Relaxed crystal structures

CaLaZn4 (Imm2), relaxed in r2SCAN+rVV10:
{"group": "Imm2", "cell": {"a": 4.583, "b": 7.41, "c": 7.487}, "sites": [["Ca", "2a", 0, 0, 0], ["La", "2b", 0, 0.5, 0.0862], ["Zn", "4d", 0, 0.189, 0.373], ["Zn", "4d", 0, 0.3049, 0.702]]}

Ca2Zn6Al (P-3m1), relaxed in r2SCAN+rVV10:
{"group": "P-3m1", "cell": {"a": 5.622, "c": 5.987}, "sites": [["Ca", "2d", "1/3", "2/3", 0.1396], ["Zn", "6i", 0.1767, 0.8233, 0.6567], ["Al", "1a", 0, 0, 0]]}

Ca2Zn6Al (R-3m), relaxed in r2SCAN+rVV10:
{"group": "R-3m", "cell": {"a": 5.411, "c": 37.95}, "sites": [["Ca", "6c", 0, 0, 0.0525], ["Ca", "6c", 0, 0, 0.1503], ["Zn", "3b", 0, 0, 0.5], ["Al", "6c", 0, 0, 0.2787], ["Zn", "6c", 0, 0, 0.3884], ["Zn", "9e", 0.5, 0, 0], ["Zn", "18h", 0.5007, 0.4993, 0.1099]]}

Ca2Zn5Ge3 (Ibam), relaxed in r2SCAN+rVV10:
{"group": "Ibam", "cell": {"a": 10.772, "b": 11.72, "c": 5.823}, "sites": [["Ca", "8j", 0.2457, 0.3755, 0], ["Zn", "4a", 0, 0, 0.25], ["Zn", "8g", 0, 0.2422, 0.25], ["Zn", "8j", 0.1316, 0.6293, 0], ["Ge", "4b", 0.5, 0, 0.25], ["Ge", "8j", 0.1429, 0.1234, 0]]}

CaZnIn (Pnma), relaxed in r2SCAN+rVV10:
{"group": "Pnma", "cell": {"a": 7.401, "b": 4.655, "c": 8.103}, "sites": [["Ca", "4c", 0.0043, 0.25, 0.2094], ["Zn", "4c", 0.2959, 0.25, 0.9116], ["In", "4c", 0.1962, 0.25, 0.5834]]}

CaZnIn (Pnma), relaxed in r2SCAN:
{"group": "Pnma", "cell": {"a": 7.453, "b": 4.676, "c": 8.141}, "sites": [["Ca", "4c", 0.0042, 0.25, 0.21], ["Zn", "4c", 0.2963, 0.25, 0.912], ["In", "4c", 0.1968, 0.25, 0.5836]]}

Ca2Zn5Ge (Cmcm), relaxed in r2SCAN+rVV10:
{"group": "Cmcm", "cell": {"a": 4.36, "b": 15.729, "c": 8.838}, "sites": [["Ca", "4a", 0, 0, 0], ["Ca", "4c", 0, 0.1978, 0.25], ["Zn", "4c", 0, 0.3993, 0.25], ["Zn", "8f", 0, 0.1863, 0.6093], ["Zn", "8f", 0, 0.3484, 0.52], ["Ge", "4c", 0, 0.5573, 0.25]]}

Ca2Zn5Ge (P21/m), relaxed in r2SCAN+rVV10:
{"group": "P2_1/m", "cell": {"a": 6.772, "b": 4.305, "c": 10.088, "beta": 88.83}, "sites": [["Ca", "2e", 0.28, 0.25, 0.3296], ["Ca", "2e", 0.7781, 0.25, 0.1666], ["Zn", "2e", 0.2165, 0.25, 0.0365], ["Zn", "2e", 0.7232, 0.25, 0.459], ["Ge", "2e", 0.9207, 0.25, 0.8485], ["Zn", "2e", 0.4157, 0.25, 0.6377], ["Zn", "2e", 0.539, 0.25, 0.8938], ["Zn", "2e", 0.0446, 0.25, 0.5933]]}

CaTb2Zn3 (P4/mmm), relaxed in r2SCAN+rVV10:
{"group": "P4/mmm", "cell": {"a": 3.559, "c": 10.794}, "sites": [["Ca", "1a", 0, 0, 0], ["Tb", "2g", 0, 0, 0.3376], ["Zn", "1d", 0.5, 0.5, 0.5], ["Zn", "2h", 0.5, 0.5, 0.1798]]}
